Relaxed structures from a DFT study of Pd on Si's site in Si (Fd-3m)

They can include metastable forms and reference structures, such as a clean host or a free molecule. Learned potentials proposed many of the starting structures, and made any amorphous part.

A periodic cell (PdSi255, charge -1, net moment 1 μB), relaxed in r2SCAN:
256
Lattice="-10.8885 10.8885 10.8885 10.8885 -10.8885 10.8885 10.8885 10.8885 -10.8885" pbc="T T T"
Si 10.882 10.887 -10.883
Si 12.244 9.528 -6.806
Si 9.518 12.255 -6.806
Si 10.887 5.443 -5.445
Si 8.16 8.16 -5.447
Si 10.881 10.891 -5.447
Si 9.526 4.082 -4.083
Si 14.968 4.089 -4.081
Si 6.799 6.792 -4.089
Si 12.247 6.807 -4.086
Si 9.521 9.525 -4.088
Si 6.796 12.253 -4.092
Si 10.892 2.734 -2.712
Si 16.326 2.729 -2.716
Si 8.168 5.445 -2.72
Si 13.614 5.456 -2.721
Si 5.442 8.16 -2.728
Si 10.89 8.171 -2.727
Si 8.154 10.888 -2.734
Si 5.441 13.623 -2.732
Si 4.084 1.358 -1.358
Si 9.536 1.365 -1.352
Si 14.965 1.368 -1.352
Si 1.36 4.083 -1.355
Si 6.805 4.082 -1.362
Si 12.249 4.107 -1.351
Si 4.081 6.796 -1.369
Si 9.528 6.814 -1.361
Si 6.801 9.525 -1.367
Si 9.516 12.242 -1.373
Si 4.083 12.255 -1.37
Si 1.364 14.977 -1.363
Si 1.357 20.417 -1.355
Si 20.405 1.363 -1.35
Si 5.451 0.002 0.003
Si 10.895 0.001 0.007
Si 16.31 0.003 0.022
Si 2.723 2.72 0.003
Si 8.176 2.734 0.004
Si 13.609 2.739 0.005
Si 0.003 5.446 0.002
Si 5.444 5.444 -0.001
Si 10.907 5.489 0.018
Si 2.723 8.163 -0.007
Si 8.164 8.172 0.002
Si 0.005 10.887 -0.007
Si 5.442 10.891 -0.007
Si 10.878 10.884 -0.012
Si 2.722 13.611 -0.002
Si 8.167 13.604 -0.002
Si 0.002 16.334 0.004
Si 4.089 -1.361 1.362
Si 14.961 -1.368 1.371
Si 20.407 -1.363 1.365
Si 1.358 1.36 1.363
Si 6.814 1.367 1.361
Si 12.252 1.37 1.364
Si 17.684 1.369 1.368
Si -1.365 4.09 1.364
Si 4.083 4.083 1.362
Si 9.538 4.107 1.361
Si 14.968 4.107 1.365
Si 1.362 6.808 1.362
Si 6.803 6.808 1.359
Si 12.267 6.878 1.379
Si -1.356 9.529 1.357
Si 4.082 9.528 1.355
Si 9.524 9.53 1.363
Si 1.363 12.248 1.359
Si 6.802 12.247 1.36
Si -1.356 14.971 1.361
Si 4.083 14.971 1.361
Si 1.362 17.697 1.362
Si 2.722 -0.002 2.722
Si 8.174 0.002 2.72
Si 13.61 0.003 2.722
Si 19.046 0.002 2.724
Si -0.004 2.724 2.722
Si 5.447 2.723 2.722
Si 10.894 2.739 2.72
Si 16.327 2.739 2.724
Si 2.722 5.445 2.722
Si 8.167 5.456 2.726
Si 13.61 5.482 2.722
Si 0.002 8.169 2.723
Si 5.442 8.169 2.721
Si -2.717 10.889 2.718
Si 2.722 10.886 2.722
Si 8.161 10.889 2.726
Si 0.002 13.608 2.723
Si 5.442 13.608 2.721
Si 2.722 16.333 2.722
Si -0.007 19.051 2.723
Si 10.9 8.229 2.763
Si 4.082 -4.081 4.081
Si 6.814 -1.363 4.079
Si 12.26 -1.368 4.073
Si 17.687 -1.366 4.082
Si 4.085 1.36 4.081
Si 9.537 1.368 4.076
Si 14.969 1.37 4.08
Si 1.36 4.083 4.082
Si 6.807 4.088 4.08
Si 12.253 4.107 4.08
Si -1.359 6.808 4.085
Si 4.082 6.809 4.082
Si 9.53 6.826 4.082
Si -4.081 9.532 4.082
Si 1.362 9.528 4.089
Si 6.8 9.529 4.087
Si -1.359 12.247 4.084
Si 4.081 12.248 4.085
Si 9.513 12.246 4.1
Si 1.361 14.971 4.083
Si 6.8 14.971 4.083
Si -1.369 17.684 4.081
Si 2.721 -2.72 5.441
Si 8.178 -2.729 5.434
Si 13.613 -2.734 5.439
Si 5.451 -0.001 5.439
Si 10.91 0.003 5.422
Si 16.326 0.001 5.438
Si -2.733 2.734 5.441
Si 2.721 2.72 5.441
Si 8.173 2.729 5.437
Si 13.612 2.739 5.439
Si 0 5.443 5.445
Si 5.441 5.446 5.442
Si 10.888 5.463 5.445
Si -2.72 8.172 5.442
Si -2.724 13.604 5.446
Si 2.722 13.612 5.447
Si 8.154 13.612 5.448
Si 2.721 8.163 5.451
Si 8.155 8.167 5.454
Si -5.434 10.886 5.456
Si 0.002 10.891 5.451
Si 5.439 10.887 5.451
Si 10.782 10.894 5.552
Si 6.809 -4.085 6.797
Si 12.253 -4.1 6.797
Si 4.087 -1.36 6.799
Si 9.561 -1.365 6.771
Si 14.97 -1.366 6.799
Si 1.36 1.358 6.802
Si 6.816 1.363 6.793
Si 12.256 1.368 6.796
Si -1.361 4.082 6.806
Si 4.083 4.083 6.799
Si 9.531 4.092 6.802
Si 14.972 4.107 6.795
Si -4.084 6.814 6.805
Si 1.363 6.796 6.813
Si 6.797 6.804 6.809
Si 12.25 6.825 6.804
Si -6.807 9.531 6.809
Si -1.357 9.525 6.811
Si 4.079 9.526 6.814
Si -4.072 12.243 6.817
Si 1.361 12.255 6.814
Si 6.794 12.251 6.816
Si 9.455 9.522 6.878
Si 8.215 0.002 8.117
Si 10.884 -8.164 8.179
Si 13.614 -5.463 8.157
Si 8.168 -5.443 8.165
Si 5.454 -2.721 8.155
Si 10.898 -2.729 8.155
Si 2.726 0.001 8.16
Si 13.612 0.002 8.158
Si -0.002 2.716 8.167
Si 5.449 2.725 8.152
Si 10.895 2.729 8.16
Si -2.724 5.445 8.164
Si 2.719 5.426 8.176
Si 8.165 5.445 8.168
Si 13.607 5.456 8.166
Si -5.446 8.172 8.17
Si 0.002 8.16 8.172
Si 5.434 8.159 8.178
Si 10.878 8.167 8.178
Si -8.17 10.889 8.172
Si -2.71 10.888 8.179
Si 2.72 10.89 8.174
Si 8.116 10.89 8.216
Si -5.442 13.605 8.166
Si 6.801 -6.796 9.531
Si 4.082 -4.062 9.53
Si 9.535 -4.085 9.524
Si 1.362 -1.358 9.522
Si 6.876 -1.367 9.456
Si 12.253 -1.363 9.519
Si 4.1 1.36 9.51
Si 9.538 1.363 9.516
Si 1.371 4.048 9.544
Si -4.082 4.082 9.527
Si 6.807 4.079 9.525
Si -6.804 6.807 9.53
Si -1.355 6.791 9.533
Si 4.079 6.789 9.536
Si 9.523 6.803 9.536
Si -4.077 9.525 9.532
Si 1.362 9.523 9.534
Si 6.771 9.524 9.562
Si 5.551 0.008 10.781
Si 8.16 -8.159 10.895
Si 5.444 -5.425 10.888
Si 2.76 -2.659 10.899
Si 8.177 -2.721 10.878
Si 2.714 2.653 10.915
Si 8.179 2.724 10.884
Si -5.443 5.443 10.889
Si 0.005 5.418 10.893
Si 5.434 5.419 10.898
Si -8.165 8.169 10.891
Si -2.716 8.159 10.891
Si 2.719 8.155 10.894
Si 8.154 8.159 10.898
Si 4.181 -1.226 12.143
Si 6.82 1.36 12.233
Si 6.799 -4.059 12.25
Si 1.398 1.232 12.278
Si -1.342 4.046 12.26
Si 4.079 4.038 12.254
Si -4.074 6.795 12.252
Si 1.364 6.784 12.253
Si 6.797 6.789 12.253
Si -1.355 9.523 12.251
Si 8.162 -5.43 13.607
Si 5.427 -2.655 13.572
Pd 2.721 -0.176 13.614
Si 0.032 2.649 13.601
Si 5.416 2.654 13.62
Si -2.711 5.424 13.607
Si 2.722 5.412 13.61
Si 8.156 5.426 13.614
Si -5.437 8.162 13.609
Si 0.006 8.155 13.608
Si 5.438 8.155 13.613
Si 4.052 1.237 14.94
Si 6.794 -6.781 14.972
Si 4.064 -4.011 14.954
Si 1.366 4.037 14.967
Si 6.788 4.049 14.961
Si -1.353 6.788 14.968
Si 4.08 6.784 14.969
Si 1.258 -1.233 15.077
Si 5.425 -5.399 16.314
Si 2.681 -2.66 16.323
Si 2.732 2.653 16.305
Si -5.446 5.445 16.329
Si 0.01 5.418 16.323
Si 5.439 5.418 16.328
Si 1.344 1.359 17.709
Si 4.073 4.048 17.677
Si -1.363 4.079 17.696

A periodic cell (PdSi255, charge +2), relaxed in DD-r2SCAN (8.5% exact exchange):
256
Lattice="-10.8755 10.8755 10.8755 10.8755 -10.8755 10.8755 10.8755 10.8755 -10.8755" pbc="T T T"
Si 9.517 9.517 -9.488
Si 9.509 6.788 -6.79
Si 12.206 9.517 -6.798
Si 9.517 12.207 -6.798
Si 5.438 5.438 -5.438
Si 8.155 8.155 -5.436
Si 9.514 4.075 -4.075
Si 14.95 4.08 -4.081
Si 6.793 6.794 -4.075
Si 12.226 6.8 -4.081
Si 4.074 9.514 -4.075
Si 9.509 9.509 -4.069
Si 6.8 12.227 -4.081
Si 4.079 14.951 -4.081
Si 5.436 2.729 -2.718
Si 10.877 2.719 -2.719
Si 16.308 2.719 -2.719
Si 2.728 5.437 -2.718
Si 8.157 5.438 -2.719
Si 13.596 5.441 -2.722
Si 5.438 8.157 -2.719
Si 10.875 8.156 -2.714
Si 2.718 10.877 -2.719
Si 8.155 10.875 -2.714
Si 5.441 13.596 -2.722
Si 2.718 16.309 -2.719
Si 14.949 1.361 -1.36
Si 6.799 4.074 -1.355
Si 12.232 4.081 -1.362
Si 17.663 4.085 -1.366
Si 4.073 6.799 -1.355
Si 9.514 6.794 -1.356
Si 6.793 9.514 -1.356
Si 12.233 9.515 -1.355
Si 4.081 12.233 -1.362
Si 9.514 12.234 -1.355
Si 1.36 14.95 -1.36
Si 4.084 17.664 -1.366
Si 5.455 0 0
Si 16.304 0 0
Si 2.738 2.739 -0.02
Si 8.164 2.719 0
Si 13.593 2.721 -0.002
Si 19.014 2.719 0
Si 5.436 5.437 -0.01
Si 10.877 5.438 0.001
Si 16.308 5.439 0
Si -0.001 5.456 0
Si 2.718 8.165 0
Si 8.152 8.153 -0.002
Si 5.438 10.877 0.001
Si 10.873 10.874 0.001
Si 2.72 13.593 -0.002
Si -0.001 16.305 0
Si 5.438 16.309 0
Si 2.718 19.014 0
Si 14.949 -1.361 1.361
Pd 1.359 1.359 1.36
Si 6.808 1.359 1.36
Si 12.234 1.359 1.36
Si 17.66 1.359 1.36
Si 4.076 4.077 1.388
Si 9.519 4.08 1.361
Si 14.949 4.08 1.359
Si 1.359 6.809 1.36
Si 6.793 6.794 1.368
Si 12.234 6.797 1.36
Si 4.079 9.52 1.361
Si 9.512 9.513 1.362
Si 1.359 12.235 1.36
Si 6.797 12.235 1.36
Si -1.362 14.95 1.361
Si 4.079 14.95 1.359
Si 1.359 17.661 1.36
Si 5.436 -2.718 2.729
Si 10.877 -2.72 2.719
Si 16.308 -2.72 2.719
Si 2.738 -0.02 2.739
Si 8.164 0 2.719
Si 13.593 -0.002 2.721
Si 19.014 0 2.72
Si -0.021 2.739 2.739
Si 5.455 2.719 2.72
Si 10.876 2.721 2.721
Si 16.304 2.719 2.719
Si -2.719 5.437 2.729
Si 8.16 5.439 2.719
Si 13.592 5.438 2.719
Si 2.719 5.456 2.72
Si -0.001 8.165 2.719
Si 5.438 8.161 2.719
Si 10.875 8.156 2.717
Si -2.72 10.877 2.719
Si 2.72 10.877 2.721
Si 8.155 10.876 2.717
Si -0.003 13.593 2.721
Si 5.438 13.592 2.719
Si -2.72 16.309 2.719
Si 2.718 16.305 2.719
Si -0.001 19.014 2.72
Si 9.514 -4.075 4.075
Si 14.95 -4.081 4.08
Si 6.799 -1.355 4.074
Si 12.232 -1.363 4.082
Si 17.663 -1.366 4.085
Si 4.076 1.387 4.077
Si 9.519 1.361 4.08
Si 14.949 1.358 4.08
Si 1.387 4.077 4.077
Si 6.805 4.085 4.085
Si 12.236 4.081 4.082
Si 17.67 4.074 4.074
Si -1.356 6.799 4.074
Si 4.084 6.806 4.085
Si 9.519 6.8 4.08
Si 14.955 6.794 4.075
Si -4.076 9.514 4.075
Si 1.36 9.52 4.08
Si 6.8 9.519 4.08
Si -1.363 12.233 4.082
Si 4.081 12.237 4.082
Si 1.358 14.95 4.08
Si -4.082 14.951 4.08
Si 6.793 14.955 4.076
Si 4.073 17.67 4.074
Si 5.438 -5.439 5.439
Si 2.728 -2.718 5.437
Si 8.157 -2.719 5.439
Si 13.596 -2.723 5.442
Si 5.436 -0.01 5.437
Si 10.877 0 5.439
Si 16.308 0 5.439
Si -2.719 2.729 5.437
Si 8.16 2.719 5.439
Si 13.592 2.719 5.439
Si -5.439 5.438 5.439
Si -0.011 5.437 5.437
Si 5.438 5.439 5.439
Si 10.873 5.441 5.442
Si -2.72 8.157 5.439
Si 2.718 8.161 5.439
Si 8.155 8.156 5.437
Si 0 10.877 5.439
Si 5.441 10.873 5.442
Si -2.723 13.596 5.442
Si 2.718 13.592 5.439
Si -0.001 16.309 5.439
Si -0.001 0 5.456
Si 2.719 2.719 5.456
Si 9.509 -6.791 6.789
Si 6.793 -4.075 6.794
Si 12.226 -4.082 6.801
Si 4.073 -1.355 6.8
Si 9.514 -1.356 6.794
Si 1.359 1.359 6.81
Si 6.793 1.368 6.794
Si 12.234 1.359 6.798
Si -1.356 4.074 6.8
Si 4.084 4.085 6.806
Si 9.519 4.08 6.801
Si -4.076 6.794 6.794
Si 1.367 6.794 6.794
Si 6.8 6.8 6.801
Si 12.243 6.8 6.801
Si -1.357 9.514 6.794
Si 4.079 9.519 6.801
Si 9.52 9.52 6.795
Si -4.082 12.227 6.801
Si 1.359 12.235 6.798
Si 6.8 12.243 6.801
Si 8.155 -5.436 8.156
Si 5.438 -2.719 8.158
Si 10.875 -2.715 8.156
Si 2.718 0 8.165
Si 8.152 -0.002 8.153
Si -0.001 2.719 8.165
Si 5.438 2.719 8.161
Si 10.875 2.717 8.156
Si -2.72 5.438 8.158
Si 2.718 5.439 8.161
Si 8.155 5.437 8.156
Si -5.437 8.155 8.156
Si -0.003 8.153 8.153
Si 5.436 8.156 8.156
Si 10.865 8.158 8.158
Si -2.715 10.875 8.156
Si 2.716 10.876 8.156
Si 8.157 10.865 8.158
Si 9.517 -9.488 9.518
Si 12.206 -6.799 9.518
Si 4.075 -4.075 9.515
Si 9.509 -4.07 9.51
Si 6.793 -1.356 9.515
Si 12.233 -1.356 9.515
Si 4.079 1.361 9.52
Si 9.512 1.361 9.513
Si -4.076 4.075 9.515
Si 1.36 4.08 9.52
Si 6.8 4.08 9.52
Si -1.357 6.794 9.515
Si 4.079 6.8 9.52
Si 9.52 6.795 9.521
Si -9.489 9.517 9.518
Si -4.07 9.509 9.51
Si 1.361 9.513 9.513
Si 6.794 9.52 9.521
Si -6.799 12.207 9.518
Si -1.356 12.234 9.515
Si 2.718 -2.72 10.878
Si 8.155 -2.715 10.876
Si 5.438 0 10.878
Si 10.873 0.001 10.874
Si -2.72 2.719 10.878
Si 2.72 2.721 10.877
Si 8.155 2.717 10.876
Si -0.001 5.438 10.878
Si 5.441 5.441 10.874
Si -2.715 8.156 10.876
Si 2.716 8.156 10.876
Si 8.157 8.157 10.866
Si 0 10.874 10.874
Si 10.855 10.855 10.856
Si 9.517 -6.799 12.207
Si 6.8 -4.082 12.227
Si 4.081 -1.363 12.233
Si 9.514 -1.356 12.234
Si 1.359 1.359 12.235
Si 6.796 1.359 12.235
Si -1.363 4.081 12.233
Si 4.081 4.081 12.237
Si -4.082 6.8 12.227
Si 1.359 6.797 12.235
Si 6.8 6.8 12.244
Si -6.799 9.517 12.207
Si -1.356 9.515 12.234
Si 5.441 -2.723 13.597
Si 2.72 -0.002 13.594
Si -0.003 2.721 13.594
Si 5.438 2.719 13.593
Si -2.723 5.441 13.597
Si 2.718 5.438 13.593
Si 1.36 -1.361 14.95
Si -1.361 1.361 14.95
Si 4.079 1.358 14.95
Si 1.358 4.08 14.95
Si 2.718 -2.72 16.309
Si -0.001 0 16.305
Si 5.438 0 16.309
Si -2.72 2.719 16.309
Si 2.718 2.719 16.305
Si -0.001 5.439 16.309
Si 4.084 -1.366 17.664
Si 1.359 1.359 17.661
Si 4.073 4.074 17.671
Si 2.719 0 19.015
Si -0.001 2.719 19.015

A periodic cell (PdSi255, charge +1, net moment 1 μB), relaxed in DD-r2SCAN (8.5% exact exchange):
256
Lattice="-10.8755 10.8755 10.8755 10.8755 -10.8755 10.8755 10.8755 10.8755 -10.8755" pbc="T T T"
Si 9.504 12.217 -6.797
Si 6.796 14.953 -6.798
Si 8.134 8.13 -5.46
Si 10.88 5.436 -5.435
Si 16.313 5.433 -5.432
Si 10.872 10.868 -5.443
Si 8.15 13.584 -5.444
Si 9.516 4.081 -4.078
Si 14.953 4.071 -4.071
Si 6.791 6.796 -4.066
Si 12.237 6.796 -4.077
Si 4.066 9.516 -4.057
Si 9.5 9.517 -4.094
Si 6.796 12.217 -4.089
Si 4.08 14.953 -4.08
Si 5.441 2.725 -2.721
Si 10.876 2.717 -2.717
Si 2.714 5.44 -2.709
Si 8.159 5.436 -2.714
Si 13.595 5.434 -2.714
Si 5.433 8.157 -2.709
Si 10.865 8.151 -2.728
Si 2.71 10.883 -2.705
Si 8.151 10.868 -2.721
Si 5.433 13.583 -2.727
Si 2.722 16.314 -2.721
Si 4.078 1.364 -1.362
Si 9.519 1.358 -1.358
Si 1.356 4.076 -1.353
Si 6.798 4.078 -1.356
Si 12.237 4.072 -1.356
Si 17.67 4.077 -1.358
Si 4.076 6.796 -1.351
Si 9.517 6.796 -1.357
Si 1.353 9.517 -1.35
Si 6.796 9.514 -1.353
Si 12.227 9.519 -1.366
Si 4.078 12.236 -1.353
Si 9.515 12.233 -1.362
Si 6.797 14.946 -1.366
Si 1.365 14.952 -1.362
Si 0.013 0.007 -0.008
Si 5.439 0.002 -0.002
Si 10.878 -0.007 0.005
Si 2.721 2.721 0.002
Si 8.159 2.716 0.002
Si 13.6 2.709 0.006
Si -0.003 5.438 0.004
Si 5.439 5.437 0.004
Si 10.879 5.434 0.002
Si 16.311 5.437 0.001
Si 2.715 8.157 0.005
Si 8.16 8.156 0.003
Si 13.589 8.157 -0.004
Si -0.005 10.879 0.006
Si 5.437 10.875 0.004
Si 2.72 13.597 0.003
Si 8.154 13.591 -0.003
Si 0.009 16.315 -0.004
Si 5.437 16.309 -0.005
Si -1.339 20.392 1.348
Si 4.079 -1.359 1.358
Si 9.51 -1.361 1.36
Si 14.988 -1.387 1.396
Si 12.246 1.342 1.36
Si 1.365 1.36 1.36
Si 6.795 1.36 1.36
Si 17.675 1.364 1.357
Si -1.362 4.077 1.362
Si 4.078 4.079 1.362
Si 9.523 4.071 1.359
Si 14.954 4.077 1.36
Si 1.356 6.797 1.363
Si 6.801 6.795 1.361
Si 12.235 6.797 1.359
Si -1.363 9.518 1.364
Si 4.076 9.516 1.361
Si 9.519 9.519 1.36
Si 1.356 12.239 1.36
Si 6.797 12.235 1.361
Si 4.08 14.955 1.36
Si 1.367 17.672 1.358
Si 5.437 -2.721 2.719
Si 10.865 -2.718 2.723
Si 2.722 0 2.719
Si 8.153 0 2.719
Si 13.608 -0.026 2.745
Si 19.017 -0.026 2.693
Si -0.009 2.708 2.715
Si 5.437 2.719 2.719
Si 10.883 2.708 2.724
Si 16.313 2.717 2.719
Si -2.721 5.437 2.72
Si 2.713 5.433 2.719
Si 8.162 5.433 2.72
Si 13.595 5.437 2.718
Si -0.003 8.158 2.721
Si 5.437 8.155 2.719
Si 10.878 8.158 2.718
Si -2.72 10.879 2.722
Si 2.716 10.878 2.721
Si 8.159 10.878 2.718
Si -0.002 13.6 2.723
Si 5.437 13.594 2.719
Si 2.722 16.313 2.721
Si 0.009 19.033 2.716
Si 17.636 -1.387 4.043
Si 4.079 -4.08 4.083
Si 9.507 -4.079 4.081
Si 1.365 -1.361 4.079
Si 6.795 -1.359 4.08
Si 12.213 -1.359 4.091
Si 4.079 1.36 4.079
Si 9.509 1.36 4.078
Si 14.95 1.364 4.081
Si 1.352 4.071 4.079
Si 6.796 4.079 4.077
Si 12.236 4.077 4.076
Si -1.361 6.797 4.079
Si 4.074 6.795 4.078
Si 9.519 6.797 4.075
Si -4.076 9.519 4.081
Si 1.355 9.519 4.078
Si 6.798 9.517 4.077
Si -1.364 12.242 4.08
Si 4.078 12.235 4.078
Si 1.362 14.954 4.08
Si -1.348 17.672 4.073
Si 14.865 -4.042 4.167
Si 10.865 -5.436 5.442
Si 16.311 -5.418 5.436
Si 2.721 -2.719 5.442
Si 8.151 -2.719 5.441
Si 5.436 0.002 5.441
Si 10.861 0.007 5.446
Si 16.287 -0.026 5.423
Si 2.715 2.716 5.436
Si 8.153 2.721 5.437
Si 13.59 2.721 5.442
Si -5.437 5.437 5.437
Si -0.005 5.434 5.436
Si 5.435 5.437 5.435
Si 10.877 5.438 5.434
Si -2.715 8.157 5.442
Si 2.715 8.156 5.435
Si 8.159 8.157 5.433
Si -5.436 10.879 5.437
Si -0.002 10.879 5.44
Si 5.437 10.875 5.435
Si -2.724 13.608 5.434
Si 2.72 13.591 5.441
Si 13.529 -2.698 5.503
Si 9.509 -6.799 6.8
Si 14.943 -6.791 6.798
Si 6.793 -4.078 6.801
Si 12.193 -4.088 6.839
Si 4.078 -1.357 6.801
Si 9.506 -1.359 6.803
Si 1.356 1.358 6.797
Si 6.796 1.364 6.8
Si 12.232 1.36 6.8
Si -1.363 4.072 6.795
Si 4.076 4.078 6.794
Si 9.518 4.076 6.791
Si -4.078 6.797 6.796
Si 1.357 6.796 6.795
Si 6.799 6.796 6.79
Si 12.251 6.795 6.781
Si -6.794 9.518 6.794
Si -1.353 9.519 6.804
Si 4.078 9.514 6.792
Si 9.521 9.517 6.789
Si -4.078 12.242 6.794
Si 1.36 12.233 6.801
Si 6.796 12.235 6.792
Si 8.16 5.44 8.147
Si 5.441 8.157 8.147
Si 10.901 8.163 8.131
Si 8.164 10.882 8.144
Si 10.876 -8.154 8.155
Si 8.152 -5.437 8.159
Si 5.436 -2.718 8.16
Si 10.849 -2.713 8.182
Si 2.717 0.003 8.158
Si 8.15 0.003 8.161
Si -0.002 2.717 8.155
Si 5.434 2.725 8.159
Si 10.873 2.721 8.159
Si -2.721 5.434 8.153
Si 2.716 5.436 8.152
Si -5.437 8.158 8.154
Si 0.009 8.151 8.167
Si -8.152 10.879 8.153
Si -2.718 10.879 8.156
Si 2.723 10.868 8.16
Si 5.442 13.583 8.166
Si 9.518 -9.516 9.514
Si 4.077 -4.078 9.518
Si 9.499 -4.081 9.532
Si 6.793 -1.358 9.52
Si 4.076 1.367 9.52
Si 9.515 1.361 9.517
Si 1.358 4.081 9.516
Si 6.807 4.084 9.515
Si -6.794 6.797 9.513
Si -1.363 6.796 9.515
Si 4.084 6.796 9.505
Si 9.557 6.787 9.475
Si -9.508 9.517 9.51
Si -4.079 9.519 9.513
Si 1.374 9.517 9.532
Si 6.808 9.516 9.495
Si 4.078 12.217 9.528
Si 8.221 8.177 10.811
Si 8.16 -8.155 10.872
Si 8.147 -2.716 10.885
Si 0 0.003 10.874
Si 5.435 0.004 10.877
Si 2.722 2.733 10.88
Si 8.155 2.721 10.877
Si -0.006 5.436 10.873
Si 5.439 5.457 10.877
Si 2.741 8.13 10.898
Si -8.152 8.157 10.873
Si -2.723 8.156 10.872
Si 5.463 10.849 10.891
Si 6.886 6.832 12.146
Si 6.792 -4.079 12.24
Si 4.075 -1.357 12.233
Si 1.362 1.367 12.234
Si 6.795 1.363 12.236
Si -1.363 4.078 12.234
Si 4.087 4.097 12.244
Si 9.517 4.084 12.225
Si -4.08 6.795 12.231
Si 1.347 6.796 12.241
Si 5.437 -2.717 13.595
Si 2.719 0.004 13.592
Si 0.001 2.725 13.591
Si 5.437 2.724 13.595
Si -2.723 5.437 13.593
Si 2.72 5.457 13.596
Si 8.155 5.457 13.593
Pd 5.438 8.025 13.594
Si 4.082 -4.079 14.95
Si 6.788 4.097 14.945
Si 1.362 -1.358 14.95
Si -1.357 1.364 14.954
Si 4.079 1.363 14.953
Si -4.081 4.079 14.953
Si 1.358 4.085 14.964
Si 2.728 -2.716 16.304
Si 0.004 0.003 16.308
Si -2.721 2.721 16.311
Si 2.719 2.721 16.312
Si 1.359 1.361 17.673
